Relaxed surfaces of Mg7TlZn6Te7Se7 (R3)

Miller indices refer to the conventional cell with roughly a = 11.5 Å, c = 42.0 Å. A slab's termination, or an adsorbate's site, needn't be the most stable one. Unless it was free, the lattice is the bulk crystal's, which may come from another functional.

A (10-11) slab (28 Mg, 28 Se, 28 Te, 4 Tl and 24 Zn atoms), relaxed in r2SCAN with the first 61 atoms held:
112
Lattice="11.4247 0 0 -5.7123 14.5042 0 0 0 33.5168" pbc="T T F"
Mg 0 12.273 11.569
Se -2.431 13.179 11.865
Zn 2.419 8.461 12.017
Te 0 9.49 12.218
Mg 4.881 5.12 12.312
Se 2.445 6.042 12.533
Zn 7.282 1.395 12.651
Te 4.84 2.367 12.917
Mg 4.054 12.516 12.929
Se 1.644 13.489 13.193
Zn 6.555 8.822 13.401
Mg 8.945 5.572 13.628
Te 4.106 9.767 13.553
Se 6.5 6.404 13.91
Tl 0 1.682 14.042
Te 8.698 2.862 14.315
Mg -3.222 12.843 14.332
Zn -0.837 9.084 14.685
Se 5.712 13.383 14.696
Mg 1.657 5.896 15.016
Te -3.233 10.111 15.025
Se -0.809 6.686 15.292
Zn 4.131 2.004 15.422
Mg 0.823 13.297 15.65
Te 1.826 3.216 15.833
Zn 3.301 9.44 16.048
Se -1.636 14.1 15.986
Te 0.9 10.52 16.052
Mg 5.712 6.145 16.386
Se 3.281 7.051 16.682
Zn 8.131 2.334 16.835
Te 5.712 3.362 17.036
Mg 4.881 13.496 17.129
Se 2.445 14.419 17.351
Zn 7.282 9.772 17.469
Mg -1.659 6.389 17.747
Te 4.84 10.743 17.735
Se 7.356 7.362 18.01
Zn 0.842 2.695 18.218
Te 9.818 3.64 18.371
Mg -2.48 13.95 18.446
Se 0.787 0.277 18.727
Tl 0 10.059 18.859
Mg 2.49 6.717 19.149
Te -2.726 11.239 19.132
Zn 4.875 2.956 19.503
Se 0 7.256 19.513
Te 2.479 3.984 19.842
Mg 1.658 14.274 19.833
Se 4.903 0.559 20.11
Zn 4.13 10.381 20.24
Mg 6.535 7.169 20.467
Te 1.826 11.594 20.651
Se 4.076 7.973 20.804
Zn 9.013 3.314 20.865
Te 6.613 4.392 20.87
Mg 0 0.018 21.203
Se 8.994 0.925 21.499
Zn -3.294 10.71 21.652
Mg -0.832 7.37 21.946
Te 5.712 11.74 21.853
Te -0.244 0.771 6.989
Zn -3.795 14.232 7.635
Se -3.38 11.913 7.842
Te -0.993 8.346 7.952
Tl 6.254 7.999 8.2
Mg -1.097 11.038 8.219
Se 1.513 5.157 8.382
Zn 1.379 7.522 8.486
Te 3.971 1.313 8.557
Mg 3.691 4.071 8.911
Zn 6.295 0.445 9.082
Se 0.821 12.522 9.094
Mg 3.173 11.552 9.4
Zn 10.79 0.707 9.488
Te 3.338 8.852 9.464
Se 5.658 5.337 9.846
Te 8.266 1.668 10.135
Mg 7.934 4.384 10.175
Mg -4.079 11.866 10.308
Zn -1.649 8.232 10.532
Se 4.95 12.888 10.541
Mg 0.792 4.915 10.824
Te 7.359 9.16 10.907
Te 0.881 2.137 11.12
Zn 3.258 1.065 11.226
Se -1.644 5.778 11.187
Se -3.23 8.297 22.103
Zn 1.7 3.681 22.371
Te -0.797 4.611 22.517
Mg 4.122 0.354 22.598
Se 1.67 1.209 22.769
Zn 1 11.064 22.968
Te -1.604 12.05 23.21
Mg 3.399 7.728 23.343
Se 0.893 8.608 23.409
Tl 5.7 4.04 23.721
Mg 8.034 0.442 24.011
Te 3.067 5.016 24.129
Se 5.682 1.407 24.257
Zn 4.768 11.215 24.475
Zn 9.35 3.833 24.646
Mg 7.427 8.086 24.639
Mg 0.342 0.574 24.848
Se 5.007 8.861 24.907
Te 2.236 12.153 24.95
Mg -0.215 10.05 25.188
Zn -3.124 11.438 25.357
Te 7.477 5.359 25.521
Se 9.654 1.688 25.568
Te 6.269 12.694 26.135
Se -2.355 9.389 26.253

A (10-11) slab (28 Mg, 28 Se, 28 Te, 4 Tl and 24 Zn atoms), relaxed in r2SCAN with the first 61 atoms held:
112
Lattice="11.4247 0 0 -5.7123 14.5042 0 0 0 33.3362" pbc="T T F"
Te 7.538 5.466 11.465
Se 9.789 1.846 11.618
Zn -2.412 11.69 11.679
Te -4.812 12.77 11.684
Mg 0 8.395 12.018
Se -2.431 9.301 12.313
Zn 2.419 4.583 12.466
Te 0 5.612 12.667
Mg 4.881 1.242 12.761
Se 2.445 2.164 12.982
Zn 1.569 12.022 13.1
Mg 4.054 8.639 13.378
Te -0.873 12.993 13.366
Se 1.643 9.611 13.642
Zn 6.555 4.945 13.849
Te 4.106 5.89 14.002
Mg 8.945 1.695 14.077
Se 6.5 2.527 14.359
Tl 5.712 12.309 14.49
Mg -3.222 8.967 14.781
Te 2.986 13.489 14.763
Zn -0.837 5.206 15.134
Se 5.712 9.506 15.145
Mg 1.658 2.019 15.464
Te 8.191 6.234 15.474
Se -0.809 2.808 15.741
Zn -1.582 12.631 15.872
Mg 0.823 9.419 16.099
Te -3.887 13.843 16.282
Se -1.636 10.223 16.435
Zn 3.301 5.563 16.497
Te 0.9 6.642 16.501
Mg 5.712 2.268 16.835
Se 3.281 3.174 17.131
Zn 2.419 12.96 17.283
Te 0 13.989 17.485
Mg 4.881 9.62 17.578
Se 2.445 10.541 17.8
Zn 7.282 5.895 17.917
Mg 9.766 2.511 18.196
Te 4.84 6.867 18.184
Se 7.356 3.484 18.459
Zn -4.87 13.322 18.667
Te 4.106 14.266 18.819
Mg -2.48 10.072 18.894
Se 6.5 10.904 19.176
Tl 0 6.181 19.308
Mg 2.49 2.839 19.598
Te -2.726 7.361 19.581
Se 0 3.378 19.962
Zn -0.837 13.583 19.952
Te 2.479 0.106 20.291
Mg 1.657 10.396 20.282
Se -0.809 11.185 20.559
Zn 4.131 6.503 20.689
Mg 6.535 3.292 20.916
Te 1.826 7.716 21.1
Te 6.613 0.515 21.319
Se 4.076 4.095 21.253
Zn 3.301 13.94 21.314
Mg 5.712 10.645 21.652
Se 8.812 0.915 7.567
Te 5.552 11.637 7.592
Mg 5.259 14.405 7.953
Zn -3.638 10.593 8.202
Se 8.002 8.243 8.255
Te -1.036 4.561 8.386
Tl 6.621 3.99 8.687
Mg -1.176 7.251 8.693
Se 1.56 1.327 8.877
Zn 1.314 3.793 8.937
Te -1.615 12.044 9.053
Mg 3.836 0.295 9.337
Se 0.817 8.648 9.539
Zn 0.704 11.069 9.553
Mg 8.125 0.677 9.901
Te 3.401 4.882 9.909
Mg 3.11 7.564 9.926
Zn 4.941 11.392 10.139
Se 5.717 1.505 10.363
Mg 7.325 8.09 10.728
Te 2.529 12.416 10.654
Se 4.894 9.015 10.947
Zn -1.59 4.271 11.008
Mg 0.773 1.044 11.383
Se 3.284 11.554 21.909
Zn 8.055 6.901 22.106
Mg -0.747 3.576 22.442
Te 5.665 7.904 22.376
Se 8.2 4.457 22.52
Zn -4.036 14.315 22.823
Te 10.618 0.779 22.931
Mg -1.614 10.995 23.01
Se -4.079 11.833 23.272
Te -1.483 8.177 23.495
Zn 1.145 7.032 23.648
Mg 3.203 3.912 23.774
Se 0.801 4.714 24.046
Tl 5.621 0.108 24.131
Mg 2.366 11.146 24.393
Te 3.041 1.159 24.574
Mg 6.922 3.869 24.654
Se -0.04 12.014 24.687
Zn 4.74 7.426 24.908
Zn 9.357 0.032 25.049
Zn -3.147 8.485 25.281
Te 2.401 8.505 25.32
Se 4.869 5.043 25.361
Mg 5.969 11.256 25.355
Te 7.41 1.472 25.945
Se 3.894 12.425 26.044
Te 6.337 8.855 26.695

A (10-14) slab (28 Mg, 28 Se, 28 Te, 4 Tl and 24 Zn atoms), relaxed in r2SCAN with the first 42 atoms held:
112
Lattice="11.4247 0 0 0 19.3268 0 0 0 28.2527" pbc="T T F"
Mg 3.232 7.805 11.524
Mg 3.232 17.469 11.524
Zn 9.013 2.702 11.693
Zn 9.013 12.365 11.693
Se 4.904 9.6 12.412
Se 4.903 19.264 12.412
Te 10.552 4.672 12.506
Te 10.552 14.335 12.506
Mg 7.37 8.778 12.565
Mg 7.37 18.442 12.565
Zn 1.57 3.697 12.759
Zn 1.569 13.361 12.76
Se 8.994 0.947 13.434
Se 8.994 10.61 13.434
Te 2.986 5.798 13.471
Te 2.986 15.462 13.47
Mg 0 0.014 13.629
Mg 0 9.677 13.629
Tl 5.712 4.639 13.822
Tl 5.712 14.303 13.822
Se 1.644 1.878 14.431
Se 1.643 11.541 14.431
Te 7.538 6.862 14.61
Te 7.538 16.526 14.61
Mg 4.054 0.903 14.687
Mg 4.054 10.567 14.687
Zn 9.843 5.606 14.859
Zn 9.843 15.27 14.859
Te 0 7.588 15.58
Te 0 17.252 15.58
Mg 8.203 1.886 15.74
Mg 8.202 11.55 15.74
Se 5.712 2.535 15.787
Se 5.712 12.199 15.787
Zn 2.419 6.596 15.919
Zn 2.419 16.259 15.918
Se 9.789 3.8 16.548
Se 9.789 13.464 16.548
Te 4.106 8.495 16.598
Te 4.106 18.158 16.599
Mg 0.823 2.936 16.657
Mg 0.823 12.599 16.657
Te 1.525 9.549 7.163
Te 1.525 19.212 7.162
Se 7.148 4.487 7.558
Se 7.148 14.15 7.559
Mg 9.478 4.153 8.142
Zn 3.699 8.822 8.122
Mg 9.478 13.816 8.142
Zn 3.699 18.485 8.122
Te 5.649 0.86 8.21
Te 5.649 10.524 8.21
Se 11.339 5.814 8.309
Se 11.339 15.477 8.31
Mg 2.135 4.994 9.003
Mg 2.135 14.657 9.003
Zn 7.852 0.062 9.171
Zn 7.852 9.725 9.171
Te 9.857 1.685 9.414
Mg 6.495 5.955 9.374
Se 4.01 6.7 9.365
Te 9.857 11.348 9.414
Mg 6.495 15.619 9.374
Se 4.01 16.364 9.365
Zn 0.902 0.614 9.496
Zn 0.902 10.277 9.496
Se 8.162 7.67 10.409
Se 8.162 17.334 10.409
Te 2.424 2.679 10.474
Mg 10.643 6.804 10.519
Te 2.424 12.343 10.474
Mg 10.643 16.467 10.519
Zn 4.889 1.692 10.579
Zn 4.889 11.356 10.579
Te 6.566 3.703 11.235
Te 6.566 13.366 11.235
Se 0.808 8.644 11.42
Se 0.808 18.308 11.42
Zn 6.622 7.561 16.933
Zn 6.622 17.224 16.934
Se 2.494 4.834 17.681
Te 8.109 9.563 17.739
Se 2.494 14.497 17.681
Te 8.109 19.227 17.739
Zn 10.571 8.546 17.933
Zn 10.571 18.209 17.933
Mg 4.892 3.587 17.961
Mg 4.892 13.251 17.961
Se 6.518 5.586 18.425
Se 6.518 15.249 18.425
Te 0.751 0.906 18.574
Te 0.751 10.569 18.574
Mg 9.023 4.748 18.903
Mg 4.356 6.699 18.872
Mg 9.023 14.411 18.903
Mg 4.355 16.362 18.872
Zn 3.121 9.601 19.064
Zn 3.121 19.264 19.064
Mg 1.257 6.337 19.486
Mg 1.256 16 19.486
Zn 7.201 1.469 19.681
Se 10.299 6.84 19.666
Zn 7.201 11.132 19.681
Se 10.299 16.503 19.666
Te 4.681 1.804 20.028
Te 4.681 11.467 20.028
Se 3.004 7.691 20.641
Se 3.004 17.354 20.641
Te 8.839 2.909 20.943
Te 8.839 12.573 20.943
Tl 10.782 0.44 21.424
Tl 10.783 10.104 21.425

A (11-20) slab (28 Mg, 28 Se, 28 Te, 4 Tl and 24 Zn atoms, net moment 0.4 μB), relaxed in r2SCAN with the first 48 atoms held:
112
Lattice="15.5885 0 0 7.2155 17.9294 0 0 0 25.0372" pbc="T T F"
Te 12.409 0.019 10.518
Mg 14.956 1.228 10.466
Se 6.517 4.61 10.489
Zn 8.758 5.656 10.543
Te 16.017 8.984 10.518
Mg 18.564 10.193 10.466
Se 10.125 13.575 10.489
Zn 12.366 14.62 10.543
Zn 3.378 0.487 11.287
Te 10.592 3.91 11.252
Mg 13.131 5.136 11.293
Se 4.726 8.447 11.316
Zn 6.986 9.452 11.288
Te 14.2 12.875 11.252
Mg 16.739 14.101 11.293
Se 8.333 17.412 11.316
Mg 7.811 0.008 12.125
Se 14.545 3.153 12.125
Tl 17.153 4.371 12.125
Te 8.83 7.763 12.125
Mg 11.419 8.973 12.125
Se 18.153 12.118 12.125
Tl 20.762 13.336 12.125
Te 12.437 16.728 12.125
Mg 6.093 3.849 12.947
Se 13.153 7.186 12.912
Mg 9.702 12.814 12.948
Se 16.76 16.151 12.912
Te 3.662 2.449 13.025
Zn 15.369 8.28 12.967
Te 7.27 11.414 13.025
Zn 18.976 17.245 12.967
Zn 9.993 3.1 13.694
Zn 13.601 12.065 13.694
Se 7.763 2.036 13.768
Mg 4.276 7.741 13.782
Se 11.371 11.001 13.768
Mg 7.884 16.706 13.782
Te 17.252 6.728 13.951
Te 20.86 15.693 13.951
Zn 8.145 6.969 14.544
Zn 11.753 15.934 14.544
Te 11.77 1.389 14.604
Mg 14.346 2.533 14.615
Se 5.924 5.88 14.57
Te 15.378 10.354 14.604
Mg 17.955 11.498 14.615
Se 9.532 14.844 14.57
Te 11.121 2.434 7.018
Te 14.729 11.399 7.018
Se 5.205 7.144 7.208
Se 8.813 16.109 7.207
Mg 13.447 3.426 7.823
Zn 7.335 7.731 7.762
Mg 17.054 12.39 7.823
Zn 10.943 16.696 7.762
Te 9.364 6.195 7.961
Te 12.971 15.159 7.961
Se 15.42 1.889 8.054
Se 19.027 10.854 8.054
Zn 1.897 2.824 8.552
Zn 5.505 11.788 8.552
Mg 11.615 7.468 8.659
Mg 15.222 16.433 8.659
Te 3.983 1.295 8.753
Se 13.635 5.845 8.821
Te 7.59 10.26 8.753
Se 17.242 14.81 8.82
Te 2.292 5.265 9.34
Zn 15.785 6.753 9.338
Te 5.9 14.23 9.34
Zn 19.393 15.717 9.338
Mg 6.432 2.375 9.383
Mg 10.039 11.34 9.383
Zn 10.682 1.913 9.457
Zn 14.29 10.878 9.457
Mg 4.934 6.521 9.56
Mg 8.542 15.486 9.56
Se 8.356 0.773 9.698
Se 11.964 9.738 9.698
Se 0.499 0.794 15.331
Te 9.977 5.185 15.255
Mg 12.504 6.337 15.346
Se 4.106 9.758 15.331
Te 13.584 14.15 15.255
Mg 16.111 15.301 15.346
Zn 2.866 1.791 15.718
Zn 6.474 10.755 15.718
Se 14.144 4.532 16.106
Se 17.751 13.497 16.106
Mg 7.132 1.281 16.25
Mg 17.613 8.655 16.169
Mg 10.739 10.246 16.25
Mg 21.221 17.62 16.169
Te 8.187 8.918 16.289
Te 11.796 17.883 16.289
Zn 16.292 5.465 16.496
Zn 19.899 14.43 16.495
Mg 5.237 4.471 16.629
Mg 8.843 13.435 16.629
Zn 14.49 8.811 16.719
Zn 18.098 17.776 16.719
Se 12.251 8.309 16.949
Se 15.859 17.274 16.949
Te 2.638 3.875 17.223
Te 6.245 12.84 17.223
Se 6.977 3.253 17.821
Se 10.584 12.218 17.821
Te 16.255 7.595 18.15
Te 19.863 16.56 18.15
Tl 8.9 5.406 18.267
Tl 12.507 14.371 18.267

A (01-12) slab (28 Mg, 28 Se, 28 Te, 4 Tl and 24 Zn atoms), relaxed in r2SCAN with the first 64 atoms held:
112
Lattice="11.4247 0 0 0 15.5885 0 0 0 32.8511" pbc="T T F"
Zn 0.842 7.574 11.631
Zn 6.555 15.369 11.631
Se 4.904 4.726 11.798
Se 10.616 12.52 11.798
Te 4.106 0.429 12.335
Mg 0 3.625 12.323
Te 9.818 8.223 12.335
Mg 5.712 11.419 12.324
Zn 4.876 6.986 12.802
Zn 10.587 14.78 12.802
Se 8.994 4.154 13.116
Se 3.281 11.948 13.116
Mg 4.054 2.976 13.544
Mg 9.766 10.769 13.543
Te 2.479 7.583 13.704
Te 8.191 15.378 13.704
Zn 9.013 6.424 14.094
Zn 3.301 14.219 14.094
Se 1.643 3.577 14.352
Se 7.356 11.371 14.352
Mg 8.202 2.366 14.849
Te 6.613 7.27 14.765
Mg 2.49 10.16 14.848
Te 0.9 15.064 14.765
Zn 1.569 5.807 15.416
Zn 7.282 13.601 15.416
Se 5.712 2.565 15.468
Se 0 10.358 15.468
Mg 0.823 1.907 16.165
Te 10.552 6.406 16.226
Mg 6.535 9.702 16.165
Te 4.84 14.2 16.226
Tl 5.712 5.173 16.686
Tl 0 12.967 16.686
Se 9.789 2.331 16.926
Se 4.076 10.125 16.926
Mg 4.881 1.151 17.451
Mg 10.593 8.944 17.451
Te 2.986 5.932 17.63
Te 8.698 13.726 17.63
Zn 9.843 4.572 17.971
Zn 4.131 12.366 17.971
Se 2.445 1.738 18.195
Se 8.157 9.532 18.195
Mg 8.945 0.692 18.766
Mg 3.232 8.487 18.766
Te 7.538 5.272 19.043
Te 1.826 13.066 19.043
Zn 2.419 3.959 19.284
Zn 8.131 11.753 19.285
Se 6.5 1.172 19.502
Se 0.787 8.967 19.502
Mg 1.657 0.089 20.057
Te 0 4.643 20.079
Mg 7.37 7.884 20.057
Te 5.712 12.437 20.079
Zn 6.555 3.388 20.596
Zn 0.842 11.182 20.596
Se 10.616 0.539 20.762
Se 4.903 8.333 20.762
Te 4.106 4.036 21.299
Mg 0 7.233 21.288
Te 9.818 11.831 21.3
Mg 5.712 15.027 21.288
Se 4.191 6.44 7.949
Se 9.904 14.235 7.949
Te 2.964 1.789 8.386
Mg 6.486 7.429 8.397
Te 8.676 9.583 8.386
Mg 0.774 15.224 8.397
Zn 9.236 0.405 9.349
Zn 3.523 8.199 9.35
Se 8.249 5.909 9.392
Mg 10.471 7.341 9.397
Se 2.537 13.703 9.392
Mg 4.758 15.134 9.397
Te 7.031 1.59 9.675
Mg 3.249 4.645 9.671
Te 1.319 9.384 9.676
Mg 8.961 12.439 9.671
Se 0.774 5.388 10.424
Se 6.486 13.183 10.424
Zn 2.282 0.433 10.532
Zn 7.994 8.228 10.531
Te 11.206 1.09 11.04
Te 5.493 8.884 11.04
Mg 7.352 4.153 11.096
Mg 1.64 11.948 11.096
Zn 10.808 2.753 21.896
Zn 5.095 10.547 21.896
Se 3.286 0.042 22.054
Se 8.998 7.837 22.055
Mg 3.948 6.599 22.532
Mg 9.66 14.394 22.532
Te 8.297 3.451 22.617
Te 2.584 11.246 22.617
Zn 3.195 2.326 23.196
Zn 8.907 10.121 23.196
Mg 7.642 6.073 23.299
Se 1.553 7.173 23.307
Mg 1.929 13.868 23.299
Se 7.265 14.967 23.307
Zn 6.847 1.636 23.821
Zn 1.135 9.43 23.821
Te 0.82 2.932 24.005
Te 6.532 10.725 24.005
Se 5.503 6.171 24.519
Se 11.215 13.966 24.519
Te 4.959 2.701 25.141
Te 10.671 10.496 25.141
Tl 10.235 1.022 25.504
Tl 4.522 8.816 25.504
